Relaxed structures from a DFT study of atomic Br adsorbed on bare Rh(111)

They can include metastable forms and reference structures, such as a clean host or a free molecule. Learned potentials proposed many of the starting structures, and made any amorphous part.

A slab (BrRh64), relaxed in r2SCAN+rVV10 with the first 32 atoms held:
65
Lattice="10.7142 0 0 -5.3571 9.2788 0 0 0 23" pbc="T T F"
Rh 0 1.546 5
Rh 2.679 1.546 5
Rh 5.357 1.546 5
Rh 8.036 1.546 5
Rh -1.339 3.866 5
Rh 1.339 3.866 5
Rh 4.018 3.866 5
Rh 6.696 3.866 5
Rh -2.679 6.186 5
Rh 0 6.186 5
Rh 2.679 6.186 5
Rh 5.357 6.186 5
Rh -4.018 8.506 5
Rh -1.339 8.506 5
Rh 1.339 8.506 5
Rh 4.018 8.506 5
Rh 1.339 0.773 7.187
Rh 4.018 0.773 7.187
Rh 6.696 0.773 7.187
Rh 9.375 0.773 7.187
Rh 0 3.093 7.187
Rh 2.679 3.093 7.187
Rh 5.357 3.093 7.187
Rh 8.036 3.093 7.187
Rh -1.339 5.413 7.187
Rh 1.339 5.413 7.187
Rh 4.018 5.413 7.187
Rh 6.696 5.413 7.187
Rh -2.679 7.732 7.187
Rh 0 7.732 7.187
Rh 2.679 7.732 7.187
Rh 5.357 7.732 7.187
Rh 8.033 0.003 9.331
Rh 1.339 2.322 9.334
Rh 4.011 2.32 9.336
Rh 6.692 2.323 9.33
Rh 9.372 2.322 9.331
Rh -0.004 4.646 9.336
Rh 2.675 4.642 9.335
Rh 5.354 4.646 9.336
Rh -4.018 6.964 9.341
Rh -1.347 6.964 9.338
Rh 1.332 6.961 9.336
Rh 4.016 6.959 9.335
Rh -2.683 9.277 9.34
Rh -2.681 4.658 9.361
Rh -5.345 9.272 9.358
Rh -0.017 9.273 9.361
Rh -0.016 1.563 11.488
Rh 2.671 1.587 11.489
Rh 5.359 1.56 11.486
Rh 8.029 1.551 11.486
Rh -1.341 3.857 11.488
Rh 1.332 3.87 11.489
Rh 4.013 3.87 11.489
Rh 6.687 3.859 11.487
Rh -2.683 6.143 11.526
Rh 0.025 6.173 11.489
Rh 2.672 6.192 11.489
Rh 5.319 6.174 11.489
Rh -4.072 8.538 11.528
Rh -1.302 8.533 11.525
Rh 1.347 8.513 11.488
Rh 3.996 8.512 11.488
Br -2.695 7.745 13.495

A slab (BrRh64), relaxed in rev-vdW-DF2 with the first 32 atoms held:
65
Lattice="10.7806 0 0 -5.3903 9.3363 0 0 0 23.1426" pbc="T T F"
Rh 0 1.556 5.031
Rh 2.696 1.556 5.031
Rh 5.39 1.556 5.031
Rh 8.086 1.556 5.031
Rh -1.347 3.89 5.031
Rh 1.347 3.89 5.031
Rh 4.043 3.89 5.031
Rh 6.737 3.89 5.031
Rh -2.696 6.224 5.031
Rh 0 6.224 5.031
Rh 2.696 6.224 5.031
Rh 5.39 6.224 5.031
Rh -4.043 8.559 5.031
Rh -1.347 8.559 5.031
Rh 1.347 8.559 5.031
Rh 4.043 8.559 5.031
Rh 1.347 0.778 7.232
Rh 4.043 0.778 7.232
Rh 6.737 0.778 7.232
Rh 9.433 0.778 7.232
Rh 0 3.112 7.232
Rh 2.696 3.112 7.232
Rh 5.39 3.112 7.232
Rh 8.086 3.112 7.232
Rh -1.347 5.447 7.232
Rh 1.347 5.447 7.232
Rh 4.043 5.447 7.232
Rh 6.738 5.447 7.232
Rh -2.696 7.78 7.232
Rh 0 7.78 7.232
Rh 2.696 7.78 7.232
Rh 5.39 7.78 7.232
Rh -0.004 0.005 9.396
Rh 2.691 0.017 9.418
Rh 5.384 0.005 9.396
Rh 8.081 0.003 9.395
Rh 1.346 2.339 9.402
Rh 4.034 2.339 9.4
Rh 6.73 2.336 9.396
Rh 9.43 2.335 9.394
Rh 0.01 4.662 9.415
Rh 2.69 4.668 9.402
Rh 5.373 4.663 9.418
Rh 8.081 4.671 9.391
Rh -1.351 7.004 9.392
Rh 1.345 7.005 9.394
Rh 4.035 7.004 9.397
Rh 6.733 7.005 9.391
Rh -0.038 1.544 11.561
Rh 2.69 1.511 11.594
Rh 5.415 1.542 11.561
Rh 8.079 1.562 11.561
Rh -1.37 3.895 11.56
Rh 1.293 3.921 11.598
Rh 4.08 3.917 11.595
Rh 6.745 3.896 11.56
Rh -2.702 6.229 11.559
Rh -0.017 6.24 11.56
Rh 5.392 6.237 11.558
Rh 2.687 6.263 11.561
Rh -1.35 8.549 11.56
Rh -4.053 8.55 11.558
Rh 1.34 8.562 11.561
Rh 4.037 8.562 11.561
Br 2.678 3.122 13.571

A slab (BrRh64), relaxed in vdW-DF2 with the first 32 atoms held:
65
Lattice="11.1738 0 0 -5.5869 9.6768 0 0 0 23.9867" pbc="T T F"
Rh 0 1.612 5.214
Rh 2.794 1.612 5.214
Rh 5.587 1.612 5.214
Rh 8.381 1.612 5.214
Rh -1.396 4.032 5.214
Rh 1.396 4.032 5.214
Rh 4.19 4.032 5.214
Rh 6.983 4.032 5.214
Rh -2.794 6.451 5.214
Rh 0 6.451 5.214
Rh 2.794 6.451 5.214
Rh 5.587 6.451 5.214
Rh -4.19 8.871 5.214
Rh -1.396 8.871 5.214
Rh 1.396 8.871 5.214
Rh 4.19 8.871 5.214
Rh 1.396 0.806 7.495
Rh 4.19 0.806 7.495
Rh 6.983 0.806 7.495
Rh 9.777 0.806 7.495
Rh 0 3.226 7.495
Rh 2.794 3.226 7.495
Rh 5.587 3.226 7.495
Rh 8.381 3.226 7.495
Rh -1.396 5.645 7.495
Rh 1.396 5.645 7.495
Rh 4.19 5.645 7.495
Rh 6.983 5.645 7.495
Rh -2.794 8.064 7.495
Rh 0 8.064 7.495
Rh 2.794 8.064 7.495
Rh 5.587 8.064 7.495
Rh -0.003 0.005 9.732
Rh 5.581 0.005 9.732
Rh 8.377 0.002 9.732
Rh 1.397 2.424 9.741
Rh 4.181 2.425 9.738
Rh 6.976 2.421 9.732
Rh 9.775 2.42 9.73
Rh 2.789 4.836 9.741
Rh 8.377 4.841 9.727
Rh -1.4 7.259 9.728
Rh 1.396 7.26 9.73
Rh 4.183 7.259 9.733
Rh 6.979 7.26 9.726
Rh 2.79 0.023 9.765
Rh 0.018 4.828 9.762
Rh 5.565 4.83 9.765
Rh -0.044 1.596 11.978
Rh 2.789 1.554 12.02
Rh 5.617 1.595 11.977
Rh 8.375 1.618 11.981
Rh -1.422 4.036 11.981
Rh 6.994 4.038 11.981
Rh 1.331 4.069 12.026
Rh 4.24 4.064 12.021
Rh -2.799 6.455 11.977
Rh -0.017 6.471 11.981
Rh 2.786 6.498 11.978
Rh 5.592 6.467 11.979
Rh -4.201 8.858 11.979
Rh -1.397 8.858 11.981
Rh 1.389 8.873 11.981
Rh 4.184 8.874 11.982
Br 2.77 3.239 14.109

A slab (BrRh64), relaxed in RPBE with the first 32 atoms held:
65
Lattice="10.8985 0 0 -5.4492 9.4384 0 0 0 23.3956" pbc="T T F"
Rh 0 1.573 5.086
Rh 2.725 1.573 5.086
Rh 5.449 1.573 5.086
Rh 8.174 1.573 5.086
Rh -1.362 3.933 5.086
Rh 1.362 3.933 5.086
Rh 4.087 3.933 5.086
Rh 6.811 3.933 5.086
Rh -2.725 6.292 5.086
Rh 0 6.292 5.086
Rh 2.725 6.292 5.086
Rh 5.449 6.292 5.086
Rh -4.087 8.652 5.086
Rh -1.362 8.652 5.086
Rh 1.362 8.652 5.086
Rh 4.087 8.652 5.086
Rh 1.362 0.786 7.311
Rh 4.087 0.786 7.311
Rh 6.811 0.786 7.311
Rh 9.536 0.786 7.311
Rh 0 3.146 7.311
Rh 2.725 3.146 7.311
Rh 5.449 3.146 7.311
Rh 8.174 3.146 7.311
Rh -1.362 5.506 7.311
Rh 1.362 5.506 7.311
Rh 4.087 5.506 7.311
Rh 6.811 5.506 7.311
Rh -2.725 7.865 7.311
Rh 0 7.865 7.311
Rh 2.725 7.865 7.311
Rh 5.449 7.865 7.311
Rh -0.004 0.006 9.495
Rh 2.72 0.02 9.521
Rh 5.443 0.006 9.495
Rh 8.169 0.003 9.494
Rh 1.361 2.365 9.502
Rh 4.077 2.365 9.5
Rh 6.803 2.361 9.495
Rh 9.533 2.36 9.494
Rh 0.012 4.712 9.518
Rh 2.719 4.718 9.502
Rh 5.429 4.713 9.521
Rh 8.169 4.722 9.49
Rh -1.366 7.081 9.491
Rh 1.36 7.082 9.494
Rh 4.079 7.08 9.496
Rh 6.806 7.082 9.49
Rh 2.718 1.529 11.722
Rh -0.041 1.56 11.681
Rh 5.475 1.558 11.681
Rh 8.167 1.579 11.682
Rh -1.385 3.938 11.681
Rh 6.818 3.939 11.681
Rh 1.307 3.963 11.726
Rh 4.123 3.959 11.723
Rh -2.732 6.297 11.68
Rh -0.018 6.309 11.681
Rh 2.716 6.335 11.681
Rh 5.451 6.306 11.679
Rh -4.098 8.643 11.679
Rh -1.365 8.642 11.681
Rh 1.354 8.656 11.682
Rh 4.08 8.656 11.682
Br 2.707 3.156 13.732
